Relaxed structures from a DFT study of Si at the Σ9 (114)[1-10] symmetric tilt grain boundary in fcc Rh

They can include metastable forms and reference structures, such as a clean host or a free molecule. Learned potentials proposed many of the starting structures, and made any amorphous part.

A periodic cell (Rh215Si), relaxed in r2SCAN with the first 32 atoms held:
216
Lattice="10.7498 0 0 5.3749 11.4019 0 0 0 24.5042" pbc="T T T"
Rh 3.359 2.843 0.064
Rh 6.047 2.843 0.064
Rh 8.734 2.843 0.064
Rh 11.422 2.843 0.064
Rh 6.047 10.683 0.658
Rh 8.734 10.683 0.658
Rh 11.422 10.683 0.658
Rh 14.109 10.683 0.658
Rh 3.359 6.33 1.08
Rh 6.047 6.33 1.08
Rh 8.734 6.33 1.08
Rh 11.422 6.33 1.08
Rh 2.016 1.375 1.727
Rh 4.703 1.375 1.727
Rh 7.39 1.375 1.727
Rh 10.078 1.375 1.727
Rh 3.359 7.076 22.777
Rh 6.047 7.076 22.777
Rh 8.734 7.076 22.777
Rh 11.422 7.076 22.777
Rh 2.016 0.629 23.424
Rh 4.703 0.629 23.424
Rh 7.39 0.629 23.424
Rh 10.078 0.629 23.424
Rh 4.703 4.982 23.847
Rh 7.39 4.982 23.847
Rh 10.078 4.982 23.847
Rh 12.766 4.982 23.847
Rh 4.703 8.544 24.44
Rh 7.39 8.544 24.44
Rh 10.078 8.544 24.44
Rh 12.766 8.544 24.44
Rh 2.014 4.12 2.227
Rh 4.701 4.123 2.23
Rh 7.391 4.122 2.231
Rh 10.077 4.12 2.228
Rh 6.045 8.623 2.24
Rh 8.733 8.624 2.24
Rh 11.421 8.624 2.24
Rh 14.107 8.624 2.24
Rh 6.047 11.061 3.199
Rh 8.734 11.063 3.199
Rh 11.421 11.063 3.199
Rh 14.11 11.063 3.199
Rh 4.702 6.621 3.376
Rh 7.391 6.621 3.376
Rh 10.078 6.62 3.375
Rh 12.765 6.62 3.375
Rh 3.357 2.267 3.848
Rh 8.735 2.267 3.848
Rh 11.421 2.265 3.848
Rh 6.046 2.267 3.851
Rh 4.702 9.165 4.442
Rh 7.39 9.165 4.443
Rh 10.077 9.165 4.444
Rh 12.765 9.165 4.444
Rh 3.358 4.726 4.658
Rh 6.046 4.726 4.658
Rh 8.735 4.726 4.659
Rh 11.421 4.722 4.654
Rh 2.016 0.38 5.33
Rh 4.703 0.379 5.33
Rh 7.39 0.379 5.329
Rh 10.077 0.381 5.33
Rh 6.046 7.227 5.628
Rh 8.735 7.226 5.629
Rh 11.422 7.22 5.63
Rh 14.108 7.226 5.629
Rh 2.014 2.849 6.139
Rh 10.08 2.848 6.139
Rh 4.701 2.851 6.132
Rh 7.393 2.85 6.132
Rh 6.046 9.881 6.626
Rh 8.733 9.878 6.626
Rh 11.421 9.877 6.626
Rh 14.109 9.879 6.626
Rh 4.702 5.324 6.928
Rh 7.39 5.324 6.928
Rh 10.078 5.317 6.927
Rh 12.764 5.317 6.927
Rh 0.672 0.978 7.608
Rh 3.361 0.975 7.609
Rh 6.047 0.975 7.604
Rh 8.732 0.975 7.609
Rh 4.702 7.94 7.809
Rh 7.392 7.94 7.809
Rh 10.087 7.936 7.813
Rh 12.757 7.936 7.813
Rh 3.351 3.438 8.417
Rh 6.047 3.433 8.408
Rh 8.743 3.438 8.417
Rh 11.422 3.445 8.45
Rh 7.39 10.482 8.879
Rh 10.081 10.479 8.879
Rh 12.761 10.479 8.879
Rh 15.452 10.482 8.879
Rh 3.365 6.045 9.052
Rh 6.046 6.039 9.055
Rh 8.727 6.045 9.052
Rh 11.421 6.063 9.095
Rh 2.014 1.586 10.027
Rh 4.704 1.569 10.028
Rh 7.391 1.569 10.027
Rh 10.08 1.586 10.026
Rh 11.422 8.437 10.034
Rh 6.047 8.482 10.01
Rh 8.734 8.482 10.014
Rh 14.111 8.483 10.014
Rh 4.704 4.312 10.525
Rh 7.391 4.312 10.525
Rh 10.079 4.385 10.58
Rh 12.765 4.386 10.581
Rh 11.421 10.748 11.18
Rh 6.046 10.768 11.176
Rh 8.737 10.78 11.164
Rh 14.105 10.78 11.164
Rh 3.426 6.421 11.581
Rh 6.047 6.419 11.598
Rh 8.668 6.421 11.581
Si 11.42 6.395 11.593
Rh 3.36 2.846 12.187
Rh 6.046 2.848 12.186
Rh 8.733 2.846 12.186
Rh 11.421 2.832 12.174
Rh 10.099 8.448 12.32
Rh 12.743 8.447 12.32
Rh 4.694 8.563 12.315
Rh 7.398 8.563 12.315
Rh 2.02 0.71 12.908
Rh 4.708 0.704 12.911
Rh 7.384 0.704 12.911
Rh 10.072 0.71 12.908
Rh 4.698 5.057 13.335
Rh 7.395 5.058 13.336
Rh 10.096 5.137 13.284
Rh 12.747 5.138 13.284
Rh 6.046 10.02 13.976
Rh 8.747 10.013 13.965
Rh 11.421 10.004 13.961
Rh 14.096 10.012 13.965
Rh 2.008 2.787 14.473
Rh 4.7 2.767 14.488
Rh 7.394 2.768 14.488
Rh 10.085 2.787 14.472
Rh 6.048 7.273 14.472
Rh 8.715 7.281 14.509
Rh 11.422 7.283 14.529
Rh 14.13 7.28 14.509
Rh 2.02 0.334 15.441
Rh 4.706 0.331 15.446
Rh 7.388 0.331 15.446
Rh 10.073 0.334 15.441
Rh 3.356 4.775 15.618
Rh 6.047 4.774 15.623
Rh 8.737 4.775 15.618
Rh 11.421 4.784 15.6
Rh 4.701 9.139 16.091
Rh 7.394 9.139 16.092
Rh 10.079 9.134 16.094
Rh 12.766 9.134 16.094
Rh 3.357 2.231 16.687
Rh 6.047 2.232 16.691
Rh 8.736 2.232 16.687
Rh 11.422 2.233 16.68
Rh 4.703 6.675 16.901
Rh 7.389 6.675 16.901
Rh 10.075 6.67 16.903
Rh 12.766 6.67 16.903
Rh 6.046 11.024 17.575
Rh 8.732 11.022 17.578
Rh 11.421 11.02 17.579
Rh 14.109 11.022 17.578
Rh 2.013 4.171 17.871
Rh 4.7 4.174 17.872
Rh 7.393 4.174 17.872
Rh 10.081 4.171 17.871
Rh 8.735 8.549 18.377
Rh 11.421 8.548 18.378
Rh 14.108 8.549 18.377
Rh 6.047 8.55 18.373
Rh 2.013 1.525 18.873
Rh 4.701 1.522 18.875
Rh 7.391 1.522 18.875
Rh 10.079 1.525 18.873
Rh 3.359 6.076 19.175
Rh 6.047 6.077 19.175
Rh 8.734 6.076 19.175
Rh 11.422 6.075 19.175
Rh 7.39 10.425 19.851
Rh 10.078 10.425 19.852
Rh 12.766 10.425 19.852
Rh 15.454 10.425 19.851
Rh 3.358 3.463 20.058
Rh 6.046 3.466 20.053
Rh 8.734 3.464 20.058
Rh 11.421 3.463 20.059
Rh 4.702 7.965 20.657
Rh 7.389 7.965 20.657
Rh 10.077 7.966 20.66
Rh 12.764 7.966 20.66
Rh 0.671 0.919 21.128
Rh 3.358 0.919 21.129
Rh 6.046 0.92 21.127
Rh 8.734 0.919 21.129
Rh 4.703 5.36 21.307
Rh 7.389 5.36 21.308
Rh 10.076 5.36 21.306
Rh 12.765 5.36 21.306
Rh 2.015 2.923 22.264
Rh 4.703 2.922 22.262
Rh 7.389 2.922 22.262
Rh 10.077 2.922 22.264
Rh 6.045 9.821 22.278
Rh 8.732 9.821 22.28
Rh 11.42 9.823 22.277
Rh 14.108 9.822 22.28

A periodic cell (Rh215Si), relaxed in r2SCAN with the first 32 atoms held:
216
Lattice="10.7498 0 0 5.3749 11.4019 0 0 0 24.5042" pbc="T T T"
Rh 3.359 2.843 0.064
Rh 6.047 2.843 0.064
Rh 8.734 2.843 0.064
Rh 11.422 2.843 0.064
Rh 6.047 10.683 0.658
Rh 8.734 10.683 0.658
Rh 11.422 10.683 0.658
Rh 14.109 10.683 0.658
Rh 3.359 6.33 1.08
Rh 6.047 6.33 1.08
Rh 8.734 6.33 1.08
Rh 11.422 6.33 1.08
Rh 2.016 1.375 1.727
Rh 4.703 1.375 1.727
Rh 7.39 1.375 1.727
Rh 10.078 1.375 1.727
Rh 3.359 7.076 22.777
Rh 6.047 7.076 22.777
Rh 8.734 7.076 22.777
Rh 11.422 7.076 22.777
Rh 2.016 0.629 23.424
Rh 4.703 0.629 23.424
Rh 7.39 0.629 23.424
Rh 10.078 0.629 23.424
Rh 4.703 4.982 23.847
Rh 7.39 4.982 23.847
Rh 10.078 4.982 23.847
Rh 12.766 4.982 23.847
Rh 4.703 8.544 24.44
Rh 7.39 8.544 24.44
Rh 10.078 8.544 24.44
Rh 12.766 8.544 24.44
Rh 2.013 4.117 2.228
Rh 4.699 4.12 2.236
Rh 7.393 4.12 2.236
Rh 10.079 4.118 2.226
Rh 6.046 8.625 2.24
Rh 8.735 8.623 2.24
Rh 11.421 8.622 2.241
Rh 14.107 8.623 2.24
Rh 6.047 11.06 3.201
Rh 8.736 11.058 3.198
Rh 11.422 11.059 3.199
Rh 14.109 11.058 3.198
Rh 4.704 6.625 3.375
Rh 7.39 6.624 3.374
Rh 10.079 6.615 3.379
Rh 12.764 6.615 3.379
Rh 3.358 2.256 3.85
Rh 6.047 2.262 3.845
Rh 8.736 2.256 3.849
Rh 11.422 2.26 3.853
Rh 4.701 9.161 4.446
Rh 7.392 9.161 4.446
Rh 10.078 9.158 4.447
Rh 12.764 9.158 4.447
Rh 3.366 4.718 4.633
Rh 6.047 4.723 4.649
Rh 8.727 4.718 4.634
Rh 11.421 4.718 4.666
Rh 2.021 0.367 5.333
Rh 4.707 0.37 5.331
Rh 7.387 0.37 5.331
Rh 10.073 0.367 5.333
Rh 6.047 7.223 5.631
Rh 8.738 7.216 5.63
Rh 11.421 7.223 5.631
Rh 14.105 7.216 5.63
Rh 2.017 2.849 6.129
Rh 4.704 2.848 6.124
Rh 7.39 2.847 6.124
Rh 10.077 2.849 6.128
Rh 6.047 9.883 6.631
Rh 8.738 9.871 6.631
Rh 11.422 9.859 6.638
Rh 14.105 9.87 6.631
Rh 4.698 5.32 6.918
Rh 7.395 5.32 6.918
Rh 10.098 5.322 6.955
Rh 12.745 5.322 6.955
Rh 0.673 0.973 7.601
Rh 3.359 0.976 7.601
Rh 6.047 0.965 7.604
Rh 8.735 0.976 7.601
Rh 4.699 7.935 7.808
Rh 7.395 7.935 7.808
Rh 10.091 7.889 7.839
Rh 12.752 7.889 7.839
Rh 3.364 3.431 8.403
Rh 6.047 3.432 8.407
Rh 8.73 3.431 8.402
Rh 11.422 3.45 8.414
Rh 7.395 10.479 8.878
Rh 10.08 10.47 8.882
Rh 12.764 10.47 8.882
Rh 15.449 10.479 8.878
Si 11.422 6.028 9.026
Rh 3.382 6.028 9.056
Rh 6.047 6.042 9.056
Rh 8.711 6.028 9.056
Rh 2.018 1.583 10.027
Rh 4.704 1.58 10.03
Rh 7.392 1.579 10.03
Rh 10.078 1.584 10.026
Rh 6.048 8.481 10.012
Rh 8.732 8.473 10.02
Rh 11.422 8.466 10.008
Rh 14.113 8.474 10.02
Rh 4.704 4.321 10.53
Rh 7.39 4.321 10.53
Rh 10.077 4.352 10.494
Rh 12.768 4.351 10.495
Rh 6.047 10.78 11.168
Rh 8.735 10.774 11.173
Rh 11.421 10.761 11.185
Rh 14.108 10.773 11.173
Rh 11.422 6.408 11.478
Rh 3.366 6.423 11.596
Rh 6.047 6.422 11.599
Rh 8.727 6.424 11.596
Rh 3.357 2.865 12.184
Rh 6.046 2.86 12.194
Rh 8.736 2.866 12.184
Rh 11.421 2.873 12.172
Rh 10.089 8.541 12.327
Rh 12.753 8.541 12.327
Rh 4.7 8.561 12.317
Rh 7.393 8.561 12.317
Rh 2.014 0.729 12.901
Rh 4.7 0.727 12.907
Rh 7.392 0.727 12.906
Rh 10.078 0.73 12.901
Rh 4.701 5.08 13.334
Rh 7.393 5.079 13.334
Rh 10.09 5.096 13.318
Rh 12.754 5.096 13.318
Rh 6.046 10.035 13.972
Rh 8.732 10.034 13.974
Rh 11.421 10.032 13.971
Rh 14.11 10.035 13.974
Rh 2.013 2.793 14.481
Rh 4.7 2.784 14.49
Rh 7.394 2.783 14.49
Rh 10.081 2.793 14.481
Rh 6.047 7.284 14.477
Rh 8.735 7.29 14.48
Rh 11.422 7.285 14.492
Rh 14.109 7.29 14.48
Rh 2.016 0.35 15.442
Rh 4.703 0.347 15.446
Rh 7.39 0.347 15.446
Rh 10.078 0.35 15.442
Rh 3.358 4.789 15.622
Rh 6.047 4.786 15.623
Rh 8.736 4.789 15.622
Rh 11.422 4.793 15.617
Rh 4.704 9.143 16.093
Rh 7.391 9.143 16.092
Rh 10.079 9.144 16.094
Rh 12.766 9.144 16.094
Rh 3.357 2.244 16.692
Rh 6.047 2.244 16.692
Rh 8.736 2.243 16.692
Rh 11.422 2.244 16.689
Rh 4.703 6.683 16.901
Rh 7.39 6.683 16.901
Rh 10.076 6.684 16.902
Rh 12.766 6.684 16.902
Rh 6.046 11.03 17.574
Rh 8.732 11.03 17.576
Rh 11.421 11.029 17.576
Rh 14.109 11.03 17.576
Rh 2.015 4.183 17.875
Rh 4.702 4.184 17.875
Rh 7.392 4.184 17.875
Rh 10.079 4.183 17.875
Rh 6.047 8.557 18.375
Rh 8.734 8.557 18.376
Rh 11.421 8.557 18.377
Rh 14.109 8.557 18.376
Rh 2.014 1.528 18.875
Rh 4.701 1.528 18.875
Rh 7.391 1.528 18.875
Rh 10.078 1.528 18.875
Rh 3.36 6.084 19.176
Rh 6.047 6.084 19.176
Rh 8.734 6.084 19.176
Rh 11.422 6.084 19.176
Rh 7.391 10.43 19.85
Rh 10.078 10.43 19.851
Rh 12.766 10.43 19.851
Rh 15.454 10.43 19.85
Rh 3.359 3.468 20.059
Rh 6.046 3.468 20.057
Rh 8.734 3.468 20.058
Rh 11.421 3.468 20.059
Rh 4.702 7.971 20.659
Rh 7.389 7.971 20.659
Rh 10.077 7.972 20.659
Rh 12.764 7.972 20.659
Rh 0.671 0.923 21.129
Rh 3.358 0.922 21.129
Rh 6.046 0.923 21.129
Rh 8.734 0.922 21.129
Rh 4.703 5.363 21.306
Rh 7.39 5.363 21.307
Rh 10.077 5.364 21.306
Rh 12.765 5.363 21.306
Rh 2.015 2.925 22.264
Rh 4.703 2.925 22.262
Rh 7.39 2.925 22.262
Rh 10.077 2.925 22.264
Rh 6.046 9.824 22.279
Rh 8.733 9.823 22.28
Rh 11.421 9.825 22.278
Rh 14.108 9.824 22.28

A periodic cell (Rh215Si), relaxed in r2SCAN with the first 32 atoms held:
216
Lattice="10.7498 0 0 5.3749 11.4019 0 0 0 24.5042" pbc="T T T"
Rh 3.359 2.843 0.064
Rh 6.047 2.843 0.064
Rh 8.734 2.843 0.064
Rh 11.422 2.843 0.064
Rh 6.047 10.683 0.658
Rh 8.734 10.683 0.658
Rh 11.422 10.683 0.658
Rh 14.109 10.683 0.658
Rh 3.359 6.33 1.08
Rh 6.047 6.33 1.08
Rh 8.734 6.33 1.08
Rh 11.422 6.33 1.08
Rh 2.016 1.375 1.727
Rh 4.703 1.375 1.727
Rh 7.39 1.375 1.727
Rh 10.078 1.375 1.727
Rh 3.359 7.076 22.777
Rh 6.047 7.076 22.777
Rh 8.734 7.076 22.777
Rh 11.422 7.076 22.777
Rh 2.016 0.629 23.424
Rh 4.703 0.629 23.424
Rh 7.39 0.629 23.424
Rh 10.078 0.629 23.424
Rh 4.703 4.982 23.847
Rh 7.39 4.982 23.847
Rh 10.078 4.982 23.847
Rh 12.766 4.982 23.847
Rh 4.703 8.544 24.44
Rh 7.39 8.544 24.44
Rh 10.078 8.544 24.44
Rh 12.766 8.544 24.44
Rh 2.013 4.123 2.23
Rh 4.701 4.125 2.228
Rh 7.39 4.123 2.229
Rh 10.078 4.124 2.229
Rh 6.045 8.625 2.24
Rh 8.734 8.626 2.239
Rh 11.421 8.625 2.24
Rh 14.107 8.626 2.239
Rh 6.047 11.064 3.197
Rh 8.735 11.063 3.198
Rh 11.422 11.063 3.199
Rh 14.109 11.063 3.198
Rh 4.699 6.627 3.382
Rh 7.394 6.627 3.381
Rh 10.08 6.623 3.377
Rh 12.763 6.623 3.377
Rh 3.359 2.269 3.844
Rh 6.047 2.27 3.844
Rh 8.735 2.269 3.844
Rh 11.422 2.272 3.844
Rh 4.703 9.169 4.443
Rh 7.39 9.169 4.442
Rh 10.077 9.165 4.445
Rh 12.766 9.164 4.445
Rh 3.358 4.727 4.651
Rh 6.046 4.728 4.654
Rh 8.734 4.727 4.651
Rh 11.421 4.731 4.668
Rh 2.015 0.384 5.325
Rh 4.703 0.381 5.331
Rh 7.39 0.381 5.331
Rh 10.079 0.385 5.326
Rh 6.047 7.226 5.627
Rh 8.734 7.227 5.629
Rh 11.422 7.231 5.644
Rh 14.109 7.227 5.63
Rh 2.019 2.855 6.131
Rh 4.705 2.856 6.128
Rh 7.389 2.856 6.128
Rh 10.075 2.855 6.131
Rh 6.047 9.882 6.625
Rh 8.733 9.881 6.624
Rh 11.421 9.877 6.617
Rh 14.109 9.882 6.624
Rh 4.699 5.329 6.929
Rh 7.393 5.329 6.929
Rh 10.079 5.333 6.938
Rh 12.763 5.333 6.938
Rh 0.672 0.99 7.604
Rh 3.357 0.99 7.592
Rh 6.047 0.977 7.61
Rh 8.738 0.99 7.592
Rh 4.699 7.943 7.809
Rh 7.394 7.943 7.809
Rh 10.09 7.963 7.853
Rh 12.753 7.963 7.854
Rh 3.358 3.444 8.413
Rh 6.047 3.431 8.415
Rh 8.736 3.444 8.413
Rh 11.422 3.45 8.409
Rh 7.392 10.487 8.869
Rh 10.083 10.465 8.875
Rh 12.759 10.464 8.875
Rh 15.451 10.487 8.868
Rh 3.364 6.049 9.065
Rh 6.046 6.042 9.057
Rh 8.729 6.049 9.065
Rh 11.421 6.076 9.076
Rh 2.016 1.586 10.015
Rh 4.707 1.568 10.027
Rh 7.389 1.568 10.026
Rh 10.079 1.586 10.015
Rh 6.047 8.477 10.011
Rh 8.725 8.492 10.019
Si 11.421 8.494 10.014
Rh 14.12 8.492 10.019
Rh 4.704 4.324 10.532
Rh 7.39 4.324 10.532
Rh 10.081 4.332 10.539
Rh 12.762 4.332 10.539
Rh 11.421 10.718 11.132
Rh 6.046 10.78 11.161
Rh 8.724 10.792 11.156
Rh 14.119 10.793 11.156
Rh 3.364 6.418 11.6
Rh 6.046 6.42 11.601
Rh 8.728 6.418 11.599
Rh 11.421 6.449 11.559
Rh 3.361 2.844 12.184
Rh 6.046 2.842 12.185
Rh 8.732 2.844 12.184
Rh 11.421 2.848 12.186
Rh 4.699 8.556 12.316
Rh 7.393 8.556 12.316
Rh 10.085 8.569 12.255
Rh 12.755 8.57 12.252
Rh 2.014 0.71 12.91
Rh 4.711 0.7 12.905
Rh 7.381 0.7 12.905
Rh 10.077 0.709 12.911
Rh 4.701 5.063 13.33
Rh 7.392 5.063 13.331
Rh 10.08 5.076 13.335
Rh 12.763 5.076 13.335
Rh 6.046 10.018 13.976
Rh 8.738 10.018 13.972
Rh 11.421 10.009 13.959
Rh 14.104 10.018 13.972
Rh 11.422 7.277 14.444
Rh 2.016 2.772 14.486
Rh 4.703 2.767 14.486
Rh 7.39 2.767 14.486
Rh 10.077 2.772 14.486
Rh 6.047 7.274 14.47
Rh 8.732 7.273 14.479
Rh 14.111 7.272 14.48
Rh 2.018 0.332 15.445
Rh 4.705 0.33 15.444
Rh 7.388 0.329 15.444
Rh 10.075 0.332 15.445
Rh 3.359 4.771 15.622
Rh 6.047 4.771 15.622
Rh 8.735 4.771 15.623
Rh 11.422 4.777 15.619
Rh 4.702 9.128 16.091
Rh 7.392 9.128 16.091
Rh 10.081 9.126 16.09
Rh 12.763 9.126 16.09
Rh 3.36 2.229 16.692
Rh 6.047 2.229 16.692
Rh 8.733 2.229 16.692
Rh 11.421 2.227 16.691
Rh 4.702 6.67 16.898
Rh 7.389 6.67 16.898
Rh 10.078 6.671 16.9
Rh 12.764 6.67 16.9
Rh 6.046 11.018 17.576
Rh 8.734 11.017 17.576
Rh 11.421 11.018 17.575
Rh 14.108 11.017 17.576
Rh 2.015 4.17 17.874
Rh 4.702 4.171 17.874
Rh 7.392 4.172 17.874
Rh 10.079 4.17 17.874
Rh 6.047 8.546 18.374
Rh 8.735 8.547 18.375
Rh 11.421 8.545 18.375
Rh 14.108 8.547 18.375
Rh 2.015 1.519 18.876
Rh 4.702 1.519 18.877
Rh 7.39 1.519 18.876
Rh 10.077 1.518 18.876
Rh 3.359 6.074 19.173
Rh 6.047 6.074 19.173
Rh 8.734 6.074 19.173
Rh 11.422 6.073 19.175
Rh 7.39 10.422 19.851
Rh 10.078 10.422 19.852
Rh 12.765 10.422 19.852
Rh 15.453 10.422 19.851
Rh 3.359 3.461 20.059
Rh 6.046 3.461 20.059
Rh 8.734 3.461 20.059
Rh 11.421 3.461 20.059
Rh 4.702 7.964 20.656
Rh 7.389 7.964 20.657
Rh 10.077 7.964 20.658
Rh 12.764 7.964 20.658
Rh 0.671 0.917 21.13
Rh 3.358 0.916 21.13
Rh 6.046 0.917 21.129
Rh 8.734 0.916 21.13
Rh 4.702 5.359 21.305
Rh 7.39 5.359 21.305
Rh 10.077 5.359 21.306
Rh 12.765 5.359 21.306
Rh 2.015 2.921 22.264
Rh 4.702 2.922 22.264
Rh 7.39 2.922 22.264
Rh 10.077 2.921 22.264
Rh 6.045 9.819 22.281
Rh 8.732 9.819 22.279
Rh 11.42 9.821 22.282
Rh 14.107 9.82 22.278

A periodic cell (Rh215Si), relaxed in r2SCAN with the first 32 atoms held:
216
Lattice="10.7498 0 0 5.3749 11.4019 0 0 0 24.5042" pbc="T T T"
Rh 3.359 2.843 0.064
Rh 6.047 2.843 0.064
Rh 8.734 2.843 0.064
Rh 11.422 2.843 0.064
Rh 6.047 10.683 0.658
Rh 8.734 10.683 0.658
Rh 11.422 10.683 0.658
Rh 14.109 10.683 0.658
Rh 3.359 6.33 1.08
Rh 6.047 6.33 1.08
Rh 8.734 6.33 1.08
Rh 11.422 6.33 1.08
Rh 2.016 1.375 1.727
Rh 4.703 1.375 1.727
Rh 7.39 1.375 1.727
Rh 10.078 1.375 1.727
Rh 3.359 7.076 22.777
Rh 6.047 7.076 22.777
Rh 8.734 7.076 22.777
Rh 11.422 7.076 22.777
Rh 2.016 0.629 23.424
Rh 4.703 0.629 23.424
Rh 7.39 0.629 23.424
Rh 10.078 0.629 23.424
Rh 4.703 4.982 23.847
Rh 7.39 4.982 23.847
Rh 10.078 4.982 23.847
Rh 12.766 4.982 23.847
Rh 4.703 8.544 24.44
Rh 7.39 8.544 24.44
Rh 10.078 8.544 24.44
Rh 12.766 8.544 24.44
Rh 2.014 4.116 2.229
Rh 4.701 4.119 2.224
Rh 7.389 4.118 2.227
Rh 10.077 4.12 2.224
Rh 6.046 8.621 2.24
Rh 8.733 8.622 2.24
Rh 11.421 8.621 2.24
Rh 14.107 8.621 2.24
Rh 6.048 11.057 3.2
Rh 8.733 11.057 3.201
Rh 11.421 11.056 3.199
Rh 14.11 11.057 3.198
Rh 4.703 6.615 3.375
Rh 7.391 6.617 3.374
Rh 10.078 6.615 3.375
Rh 12.765 6.615 3.376
Rh 3.356 2.257 3.847
Rh 6.045 2.259 3.847
Rh 8.736 2.259 3.846
Rh 11.425 2.257 3.846
Rh 4.7 9.157 4.443
Rh 7.39 9.158 4.446
Rh 10.08 9.157 4.443
Rh 12.765 9.158 4.445
Rh 3.359 4.714 4.653
Rh 6.047 4.72 4.651
Rh 8.733 4.72 4.651
Rh 11.421 4.714 4.652
Rh 2.015 0.363 5.342
Rh 4.701 0.365 5.333
Rh 7.391 0.369 5.329
Rh 10.08 0.364 5.333
Rh 6.045 7.214 5.63
Rh 8.736 7.214 5.629
Rh 11.421 7.214 5.631
Rh 14.109 7.214 5.631
Rh 2.016 2.836 6.141
Rh 4.71 2.84 6.109
Rh 7.391 2.842 6.124
Rh 10.071 2.84 6.108
Rh 6.039 9.858 6.632
Rh 8.742 9.859 6.632
Rh 11.425 9.865 6.632
Rh 14.105 9.865 6.632
Rh 4.694 5.306 6.934
Rh 7.39 5.314 6.927
Rh 10.086 5.306 6.933
Rh 12.765 5.307 6.92
Rh 0.672 0.964 7.607
Rh 3.36 0.964 7.607
Rh 6.047 0.965 7.604
Rh 8.735 0.964 7.604
Rh 4.7 7.924 7.816
Rh 7.391 7.932 7.811
Rh 10.081 7.925 7.815
Rh 12.765 7.913 7.816
Rh 6.045 3.425 8.395
Rh 8.738 3.424 8.394
Rh 3.354 3.411 8.457
Rh 11.429 3.41 8.458
Rh 7.391 10.462 8.88
Rh 10.082 10.468 8.887
Rh 12.765 10.467 8.889
Rh 15.449 10.468 8.887
Rh 6.043 6.035 9.048
Rh 8.737 6.034 9.048
Rh 3.33 5.998 9.073
Rh 11.449 5.999 9.073
Rh 4.715 1.562 10.035
Rh 7.392 1.569 10.037
Rh 10.068 1.562 10.034
Rh 6.044 8.47 10.017
Rh 8.738 8.47 10.017
Rh 11.425 8.455 10.024
Rh 14.107 8.455 10.024
Rh 2.017 1.563 10.051
Si 2.016 4.235 10.42
Rh 4.746 4.319 10.516
Rh 7.391 4.314 10.518
Rh 10.036 4.318 10.516
Rh 6.047 10.766 11.181
Rh 8.734 10.766 11.182
Rh 11.419 10.756 11.187
Rh 14.112 10.757 11.187
Rh 3.343 6.37 11.585
Rh 6.044 6.414 11.587
Rh 8.737 6.414 11.587
Rh 11.439 6.369 11.585
Rh 3.325 2.955 12.132
Rh 11.457 2.955 12.132
Rh 6.039 2.877 12.205
Rh 8.742 2.877 12.205
Rh 4.705 8.538 12.33
Rh 10.076 8.537 12.33
Rh 12.765 8.525 12.332
Rh 7.39 8.551 12.32
Rh 7.39 0.738 12.893
Rh 2.015 0.767 12.884
Rh 4.692 0.753 12.889
Rh 10.089 0.753 12.889
Rh 7.391 5.097 13.34
Rh 4.71 5.11 13.358
Rh 10.072 5.11 13.358
Rh 12.766 5.115 13.366
Rh 11.419 10.049 13.96
Rh 14.111 10.049 13.96
Rh 6.046 10.053 13.954
Rh 8.734 10.053 13.954
Rh 2.016 2.798 14.476
Rh 4.696 2.799 14.487
Rh 7.391 2.795 14.49
Rh 10.086 2.798 14.487
Rh 6.05 7.301 14.491
Rh 8.733 7.301 14.491
Rh 11.422 7.297 14.492
Rh 14.111 7.298 14.492
Rh 2.016 0.358 15.431
Rh 4.701 0.357 15.436
Rh 7.391 0.355 15.439
Rh 10.081 0.357 15.436
Rh 3.36 4.79 15.639
Rh 6.048 4.793 15.633
Rh 8.734 4.793 15.633
Rh 11.422 4.79 15.639
Rh 4.706 9.154 16.087
Rh 7.392 9.155 16.083
Rh 10.077 9.153 16.088
Rh 12.766 9.15 16.082
Rh 3.358 2.249 16.691
Rh 6.045 2.248 16.691
Rh 8.736 2.249 16.691
Rh 11.423 2.249 16.691
Rh 4.703 6.692 16.907
Rh 7.39 6.692 16.906
Rh 10.077 6.692 16.907
Rh 12.765 6.69 16.907
Rh 6.048 11.037 17.57
Rh 8.732 11.037 17.57
Rh 11.42 11.035 17.569
Rh 14.11 11.035 17.57
Rh 2.016 4.186 17.886
Rh 4.704 4.187 17.884
Rh 7.391 4.187 17.882
Rh 10.078 4.187 17.883
Rh 6.047 8.564 18.373
Rh 8.734 8.564 18.373
Rh 11.422 8.564 18.374
Rh 14.109 8.564 18.374
Rh 2.015 1.532 18.877
Rh 4.701 1.532 18.874
Rh 7.39 1.534 18.869
Rh 10.079 1.532 18.875
Rh 3.36 6.09 19.179
Rh 6.048 6.089 19.179
Rh 8.734 6.09 19.179
Rh 11.421 6.09 19.179
Rh 7.391 10.434 19.847
Rh 10.079 10.434 19.848
Rh 12.766 10.435 19.844
Rh 15.453 10.434 19.848
Rh 3.359 3.469 20.063
Rh 6.046 3.469 20.063
Rh 8.734 3.469 20.062
Rh 11.421 3.469 20.063
Rh 4.702 7.975 20.659
Rh 7.389 7.976 20.66
Rh 10.076 7.976 20.659
Rh 12.764 7.976 20.659
Rh 0.671 0.924 21.13
Rh 3.359 0.924 21.13
Rh 6.047 0.925 21.127
Rh 8.733 0.925 21.127
Rh 4.703 5.365 21.307
Rh 7.39 5.365 21.307
Rh 10.077 5.365 21.307
Rh 12.765 5.366 21.307
Rh 2.015 2.925 22.265
Rh 4.703 2.925 22.265
Rh 7.39 2.925 22.265
Rh 10.077 2.925 22.265
Rh 6.046 9.825 22.278
Rh 8.733 9.826 22.279
Rh 11.42 9.827 22.277
Rh 14.108 9.827 22.277
